Relaxed structures from a DFT study of a free-standing 0.59 nm diameter [100] nanowire of IrAl (Pm-3m); 6 atoms per repeat

They can include metastable forms, forms that only their symmetry keeps from distorting, and reference structures, such as a clean host or a free molecule. Many lattices were held, and may come from another functional.

A wire (3 Al and 3 Ir atoms), relaxed in PBEsol:
6
Lattice="2.994 0 0 0 15.7 0 0 -7.85 13.5966" pbc="T F F"
Al 1.497 4.629 4.724
Ir 0 3.156 6.029
Ir 0 6.03 6.068
Al 1.497 1.85 7.502
Al 1.497 4.69 7.563
Ir 0 3.195 8.904

A wire (3 Al and 3 Ir atoms), relaxed in r2SCAN:
6
Lattice="2.994 0 0 0 15.7 0 0 -7.85 13.5966" pbc="T F F"
Al 1.497 4.631 4.731
Ir 0 3.154 6.027
Ir 0 6.025 6.07
Al 1.497 1.858 7.504
Al 1.497 4.686 7.559
Ir 0 3.197 8.898

A wire (3 Al and 3 Ir atoms, net moment 1 μB), relaxed in r2SCAN:
6
Lattice="2.994 0 0 0 15.7 0 0 -7.85 13.5966" pbc="T F F"
Al 1.497 4.645 4.748
Ir 0 3.121 5.995
Ir 0 6.044 6.08
Al 1.497 1.874 7.518
Al 1.497 4.659 7.532
Ir 0 3.206 8.917
